Relaxed structures: amorphous Sn80In15Ga5 oxide

A learned potential made each cell by melting and quenching, and DFT then relaxed it at 0 K.

A cell of the glass, with its volume free (GaIn5O65Sn28), relaxed in r2SCAN+rVV10:
99
Lattice="10.8091 0 0 0 10.8091 0 0 0 10.8091" pbc="T T T"
O 8.935 7.437 0.09
O 9.922 10.228 0.132
O 4.297 4.45 0.281
Sn 2.769 8.904 0.29
Sn 6.948 1.346 0.68
O 1.589 5.166 0.815
Sn 4.754 6.37 0.903
O 2.969 2.07 1.103
O 1.096 8.002 1.061
O 1.956 10.585 1.186
O 0.071 2.125 1.268
O 9.154 5.122 1.254
O 7.143 3.169 1.422
O 4.417 8.336 1.465
Sn 0.057 0.219 1.728
O 7.209 8.474 1.727
Sn 2.9 3.958 1.811
O 5.606 0.377 1.909
O 8.512 0.946 2.02
In 9.291 3.147 2.016
O 6.446 5.912 1.99
Sn 8.421 6.83 2.16
O 3.535 5.838 2.455
Sn 3.847 1.118 2.639
In 1.554 6.65 2.684
O 4.616 3.125 2.822
Sn 5.671 9.247 2.801
Sn 6.318 4.16 2.959
O 10.308 6.647 3.1
O 9.985 9.655 3.062
O 1.417 3.9 3.155
O 1.029 0.516 3.565
O 8.199 3.988 3.7
O 4.1 10.212 3.69
Sn 8.685 0.214 3.89
O 2.044 8.435 3.879
O 9.912 2 4.135
O 8.084 7.027 4.105
O 6.928 10.084 4.133
O 3.015 1.8 4.371
Sn 1.07 2.442 4.391
O 5.186 7.93 4.429
O 5.866 5.097 4.692
Sn 0.6 9.647 4.662
O 1.44 6.035 4.885
O 7.636 1.451 5.103
Sn 10.172 6.203 5.07
Sn 3.521 8.84 5.243
O 10.386 4.243 5.446
Sn 8.781 3.074 5.478
Sn 6.68 6.936 5.508
O 9.634 10.344 5.645
O 10.786 8.048 5.833
O 5.176 1.882 5.932
O 2.099 10.202 5.95
Sn 6.388 0.11 5.973
O 3.507 3.988 6.049
Sn 3.273 1.128 6.288
Sn 5.45 3.94 6.32
O 1.397 2.148 6.397
O 7.133 8.843 6.381
O 4.571 10.192 6.425
Sn 2.511 5.601 6.47
O 8.693 6.636 6.501
O 7.418 3.898 6.601
Sn 9.08 8.651 6.736
O 3.311 7.462 6.808
O 5.682 6.126 7.043
O 9.328 2.481 7.459
O 1.057 4.892 7.643
O 6.929 0.536 7.84
Sn 0.414 2.947 8.042
O 3.689 1.254 8.287
O 5.737 3.54 8.296
Ga 7.702 3.329 8.467
O 3.473 5.327 8.488
Sn 4.657 7.052 8.525
O 9.3 9.179 8.638
O 5.598 8.824 8.764
Sn 5.336 0.034 9.033
O 0.367 1.163 8.957
O 7.948 5.045 9.029
In 9.137 0.49 9.152
O 2.281 3.135 9.454
Sn 4.267 3.214 9.498
O 0.175 6.664 9.455
O 1.533 9.39 9.522
O 10.721 4.013 9.728
Sn 1.703 5.252 9.657
O 8.153 2.14 9.92
In 2.116 0.844 10.048
Sn 9.427 5.476 10.125
O 5.954 6.663 10.127
O 3.314 7.13 10.206
Sn 10.691 8.519 10.212
O 5.373 1.737 10.253
O 3.871 10.383 10.309
O 7.061 10.483 10.315
In 7.104 8.426 10.352

A cell of the glass, with its volume free (Ga2In6O66Sn27), relaxed in r2SCAN+rVV10:
101
Lattice="10.9137 0 0 0 10.9137 0 0 0 10.9137" pbc="T T T"
Sn 0.944 3.765 0.212
O 3.601 9.418 0.23
O 9.965 4.569 0.414
O 1.233 7.484 0.446
O 4.957 6.843 0.484
Sn 5.588 10 0.6
Sn 8.984 1.254 0.681
O 10.855 1.999 0.858
O 7.025 8.639 0.896
O 4.392 0.743 1.198
Sn 5.956 2.376 1.17
O 4.947 4.038 1.198
O 7.01 0.583 1.259
O 7.964 2.918 1.563
O 7.561 6.314 1.847
O 1.929 0.257 1.91
O 10.347 8.754 1.914
O 1.607 3.391 2.182
In 8.859 4.721 2.275
Sn 0.897 7.359 2.437
O 9.467 0.674 2.59
O 2.681 8.487 2.609
O 5.32 9.559 2.586
Sn 0.609 1.533 2.717
O 10.73 5.628 2.934
Sn 6.875 8.019 2.853
Sn 3.514 10.404 2.928
O 5.945 2.125 3.197
O 2.367 6.105 3.29
O 7.938 9.698 3.293
Sn 7.472 0.769 3.47
Sn 9.948 9.615 3.722
Sn 1.511 4.366 3.938
O 5.466 7.116 4.018
O 0.485 0.065 4.214
O 3.368 1.096 4.211
Sn 3.521 7.553 4.225
O 0.179 8.03 4.232
O 0.364 2.655 4.329
O 8.642 4.71 4.432
O 8.05 7.436 4.447
O 3.521 9.526 4.759
O 8.615 1.786 4.865
Sn 4.792 2.426 4.861
O 3.313 3.911 4.918
In 9.886 6.364 4.936
O 6.263 0.281 4.989
O 9.249 10.295 5.518
O 6.167 3.575 5.627
O 0.645 5.072 5.595
Ga 6.671 6.937 5.629
Sn 10.493 1.209 5.798
Sn 8.109 3.436 5.873
O 2.987 6.959 5.995
Sn 3.079 0.091 6.109
Sn 7.354 10.172 6.323
O 6.175 8.542 6.436
O 5.413 5.936 6.557
O 1.427 1.193 6.692
O 4.17 1.819 6.676
O 9.971 3.025 6.693
In 3.565 5.03 6.703
O 10.521 7.28 6.665
O 7.926 6.354 6.985
O 1.85 9.588 6.954
O 4.613 10.285 7.219
In 1.562 7.561 7.427
Sn 0.319 4.388 7.496
O 7.204 0.791 7.648
O 10.15 0.537 7.809
O 7.702 3.732 7.843
O 1.943 5.393 7.97
O 8.286 9.328 7.959
Sn 6.464 5.292 8.128
Sn 9.237 7.523 8.151
Sn 5.08 8.648 8.217
In 5.175 1.064 8.405
Sn 1.016 10.719 8.365
O 9.872 5.476 8.497
O 4.614 4.502 8.566
Ga 8.591 0.22 8.79
O 3.343 7.76 8.818
O 0.128 8.598 8.789
O 2.971 0.489 8.941
O 6.218 7.182 8.987
O 0.17 3.313 9.244
O 5.797 10.091 9.537
Sn 9.016 3.961 9.563
O 8.49 2.04 9.831
O 7.269 4.995 10.047
O 5.362 2.297 10.085
O 8.851 7.454 10.137
Sn 4.017 3.919 10.378
O 0.868 10.625 10.36
O 9.024 10.493 10.49
O 2.533 2.545 10.671
O 2.501 5.217 10.785
Sn 3.159 7.363 10.818
In 10.419 8.89 10.768
Sn 2.668 0.465 10.902
Sn 6.996 6.851 10.866

A cell of the glass, with its volume free (Ga2In6O66Sn27), relaxed in r2SCAN+rVV10:
101
Lattice="10.7694 0 0 0 10.7694 0 0 0 10.7694" pbc="T T T"
O 4.976 2.61 0.021
O 4.143 9.659 0.206
Sn 9.087 8.805 0.481
O 6.28 4.701 0.636
O 7.107 9.67 0.826
In 1.972 7.944 1.07
O 9.654 10.753 1.102
Sn 4.395 4.179 1.161
Sn 7.991 5.605 1.178
Sn 0.812 0.699 1.3
O 0.226 2.639 1.357
Sn 5.454 8.494 1.42
Sn 7.788 0.746 1.524
Sn 0.91 4.552 1.582
O 9.897 5.672 1.635
O 2.89 1.105 1.674
O 1.56 9.63 2.129
O 2.71 3.836 2.179
O 3.871 7.408 2.16
O 1.576 6.358 2.34
O 6.773 7.167 2.293
O 6.055 1.494 2.421
O 8.458 2.455 2.392
O 9.486 8.353 2.431
O 5.071 4.001 3.033
O 4.801 9.814 2.968
O 7.727 4.92 3.176
Sn 2.873 10.577 3.32
O 0.797 0.976 3.438
Sn 6.823 3.167 3.36
O 7.688 10.579 3.433
In 10.229 2.6 3.456
O 0.355 4.4 3.563
In 10.523 6.441 3.666
Sn 3.177 6.758 3.988
Sn 8.614 8.99 4.122
Sn 5.835 0.354 4.169
In 3.373 3.265 4.165
O 3.942 1.231 4.265
Sn 6.865 6.481 4.261
O 8.767 7.053 4.584
O 1.357 7.371 4.716
O 5.017 6.011 4.76
O 7.073 1.998 4.962
O 6.671 8.488 4.989
O 2.767 5.097 5.106
O 3.759 8.321 5.148
O 1.976 10.189 5.105
O 1.621 2.791 5.312
O 9.825 1.899 5.413
O 9.834 9.575 5.516
Sn 0.871 0.938 5.677
O 4.941 3.257 5.688
O 10.303 5.478 5.807
O 7.256 5.216 5.907
O 5.42 10.749 6.103
Sn 1.19 4.57 6.22
In 1.948 8.534 6.356
Sn 5.21 8.748 6.483
Sn 8.218 2.07 6.621
Sn 5.361 4.966 6.706
Ga 8.842 5.67 6.923
In 4.449 1.742 7.136
O 8.04 0.164 7.246
O 2.449 1.118 7.23
O 0.067 0.195 7.416
O 5.323 6.888 7.39
O 8.909 3.692 7.514
O 8.274 7.483 7.486
Sn 9.432 9.358 7.476
O 0.368 8.274 7.709
O 3.542 8.981 7.713
O 1.945 5.834 7.802
O 6.638 2.215 8.015
O 0.986 3.449 7.959
O 4.177 3.862 7.995
O 6.198 9.073 8.338
O 6.606 5.053 8.578
O 9.872 5.753 8.597
Sn 1.139 1.302 8.749
Sn 6.803 7.114 8.912
Sn 6.902 0.101 8.954
O 4.853 0.586 8.964
Sn 2.619 4.331 9.124
Sn 0.677 6.892 9.119
Sn 10.037 3.844 9.255
Ga 3.987 8.505 9.428
O 8.691 9.653 9.379
O 10.207 1.912 9.548
O 2.519 2.417 9.838
Sn 6.68 3.376 9.782
O 2.438 7.585 9.879
O 1.662 0.064 10.278
O 0.87 4.878 10.294
O 5.352 7.508 10.313
O 7.362 1.424 10.42
O 8.48 4.064 10.507
Sn 3.73 0.917 10.624
O 3.515 5.268 10.597
O 8.06 7.112 10.566
O 0.052 7.973 10.713

A cell of the glass, with its volume free (GaIn5O65Sn28), relaxed in r2SCAN+rVV10:
99
Lattice="10.7762 0 0 0 10.7762 0 0 0 10.7762" pbc="T T T"
Sn 5.078 9.149 0.041
Sn 10.386 3.409 0.303
Sn 7.251 4.827 0.299
In 10.296 10.451 0.321
Sn 10.109 7.06 0.426
O 4.21 7.421 0.45
O 3.31 10.193 0.583
O 3.033 5.272 0.676
O 9.734 1.547 0.908
O 4.581 2.717 1.106
O 8.297 6.438 1.129
O 9.589 8.798 1.287
Sn 2.606 3.485 1.427
O 8.62 3.746 1.353
O 6.01 5.529 1.717
O 6.378 8.741 1.745
O 0.955 10.555 1.831
O 6.94 1.028 2
O 0.629 3.771 2.012
O 0.405 6.801 2.209
In 4.07 6.287 2.28
Sn 2.742 0.046 2.587
Sn 8.712 1.816 2.598
O 4.713 0.208 2.778
Sn 7.152 6.996 2.764
O 2.853 2.134 2.92
In 0.24 8.865 2.875
Ga 6.401 10.198 2.877
Sn 5.481 2.214 2.967
O 2.691 4.915 3.135
O 9.382 0.028 3.366
Sn 0.715 5.162 3.491
O 2.386 9.068 3.576
O 7.299 2.753 3.785
O 4.92 4.067 3.78
O 5.239 7.104 3.816
O 8.573 7.978 4.006
O 9.757 2.724 4.096
O 7.258 5.612 4.294
O 9.693 5.338 4.364
O 6.856 10.23 4.625
O 1.61 0.551 4.659
O 4.774 1.793 4.839
Sn 3.306 3.355 4.81
O 1.315 3.605 4.921
Sn 8.285 4.015 5.027
O 1.051 6.443 5.038
O 10.755 8.886 4.976
Sn 8.755 9.935 5.061
Sn 0.312 1.888 5.32
Sn 5.533 5.641 5.29
Sn 9.778 7.054 5.516
Sn 1.895 9.514 5.556
O 3.681 5.123 5.864
O 3.057 7.877 6.064
O 9.77 0.572 6.188
O 6.58 4.152 6.367
O 3.538 10.253 6.429
Sn 4.705 1.038 6.647
O 3.279 2.517 6.695
Sn 2.167 6.179 6.748
O 9.132 3.448 6.772
O 8.603 6.077 6.846
O 5.904 7.073 6.828
O 8.895 8.715 6.76
O 5.892 10.173 7.133
O 0.855 1.958 7.295
Sn 4.565 8.578 7.261
O 0.28 6.927 7.377
O 1.185 9.673 7.55
O 1.434 4.614 7.826
O 5.675 2.064 8.033
O 8.064 1.4 8.12
Sn 7.374 3.269 8.065
Sn 10.045 1.2 8.218
In 10.137 4.976 8.192
O 3.407 6.729 8.274
Sn 10.374 8.627 8.284
Sn 7.367 6.824 8.355
Sn 2.293 2.886 8.472
In 7.192 10.399 8.723
O 3.909 9.187 9.048
O 3.332 1.164 9.066
O 8.147 4.947 9.06
O 9.284 10.2 9.116
O 9.923 2.994 9.192
O 6.46 8.472 9.229
O 3.953 3.799 9.301
O 9.108 7.434 9.344
Sn 2.244 10.155 9.52
O 0.707 0.637 9.639
O 6.022 5.853 9.656
Sn 4.048 5.802 9.854
Sn 5 2.039 9.994
O 0.74 8.63 10.038
O 6.718 3.11 10.089
O 5.888 0.186 10.302
O 10.634 5.342 10.336
O 1.606 2.965 10.502
